Relaxed surfaces of Mg2CoTa2O8 (C2/c)

Miller indices refer to the conventional cell with roughly a = 8.9 Å, b = 8.4 Å, c = 9.5 Å, beta = 116.0°. A slab's termination, or an adsorbate's site, needn't be the most stable one. Unless it was free, the lattice is the bulk crystal's, which may come from another functional.

A (110) slab (8 Co, 16 Mg, 64 O and 16 Ta atoms), relaxed in r2SCAN+U with the first 32 atoms held:
104
Lattice="9.4714 0 0 -3.8561 11.6462 0 0 0 25.6139" pbc="T T F"
O 5.702 1.712 6.324
O 4.15 4.657 6.327
O 3.775 7.536 6.325
O 2.223 10.48 6.329
O 8.425 0.635 6.85
O 6.497 6.458 6.85
O 7.925 3.915 6.967
O 5.998 9.738 6.967
Mg -0.379 2.415 7.092
Mg -2.307 8.238 7.091
Ta 6.488 0.364 7.239
Ta 4.56 6.187 7.239
Mg 5.069 3.243 7.291
Mg 3.142 9.066 7.292
Co 1.536 5.083 7.42
Co -0.391 10.906 7.42
O 1.372 3.172 7.492
O -0.556 8.995 7.492
O 1.892 0.358 7.799
O -0.037 6.181 7.799
Ta 7.622 5.269 8.157
Ta 5.694 11.092 8.157
O 2.97 5.741 8.463
O 1.042 11.564 8.464
O 5.747 4.764 8.635
O 3.819 10.587 8.636
O 3.856 2.522 8.699
O 1.928 8.345 8.698
O 6.554 1.627 9.027
Ta 1.982 2.109 8.991
O 4.626 7.451 9.027
Ta 0.054 7.932 8.991
O 0.059 1.403 9.102
O -1.869 7.229 9.101
O -1.183 4.365 9.727
O -3.104 10.184 9.722
Ta 4.878 1.199 10.037
Co 8.071 2.394 9.999
Ta 2.95 7.035 10.034
Co 6.14 8.22 9.988
O 2.93 0.815 10.326
O 1.004 6.644 10.33
O 1.543 3.296 10.407
O -0.368 9.108 10.417
Mg 5.07 4.522 10.466
Mg 3.166 10.355 10.477
Mg 0.333 4.882 10.845
Mg -1.576 10.687 10.826
O 5.166 2.679 11.18
O 3.583 5.646 11.17
O 3.235 8.508 11.194
O 1.665 11.457 11.168
O 7.975 2.085 11.936
O 6.349 4.993 11.948
O 6.004 7.887 11.911
O 4.455 10.832 11.949
Mg 1.751 2.874 12.322
Mg -0.163 8.676 12.342
Mg 6.443 3.146 12.654
O -0.85 6.88 12.74
Mg 4.515 8.99 12.68
O -1.377 10.241 12.738
O 1.084 1.093 12.766
O 0.564 4.472 12.765
Ta 6.684 6.512 13.022
Ta 8.618 0.686 13.055
Co 3.434 5.394 13.106
Co 1.486 11.211 13.115
O 3.247 3.449 13.439
O 1.336 9.25 13.487
O 3.864 0.676 13.799
O 6.893 0.326 14.02
O 4.971 6.139 14.059
O 2.01 6.371 14.087
Ta -1.781 11.478 14.119
Ta 0.073 5.649 14.182
O 7.689 5.2 14.421
O 5.804 11.049 14.406
O 5.804 2.951 14.51
O 6.658 7.785 14.563
O 3.872 8.818 14.554
O 8.59 1.942 14.658
Ta 3.913 2.467 14.956
Ta 1.98 8.288 15.025
O 2.101 1.573 15.336
O 0.105 7.425 15.304
O -1.149 10.44 15.634
Co 0.516 2.663 15.704
O 0.7 4.582 15.671
Ta 6.98 1.449 15.831
Mg 6.536 4.403 15.829
Ta 5.094 7.295 15.821
Co -1.55 8.534 15.756
Mg 4.723 10.25 15.838
Mg 2.487 5.296 16.034
O 5.026 1.166 16.194
O 3.628 3.783 16.2
O 3.182 7.077 16.3
O 1.657 9.51 16.341
Mg 0.542 11.024 16.355
O 7.722 0.063 16.739
O 5.859 5.944 16.737
O 5.769 8.819 16.685
O 7.417 2.959 16.783
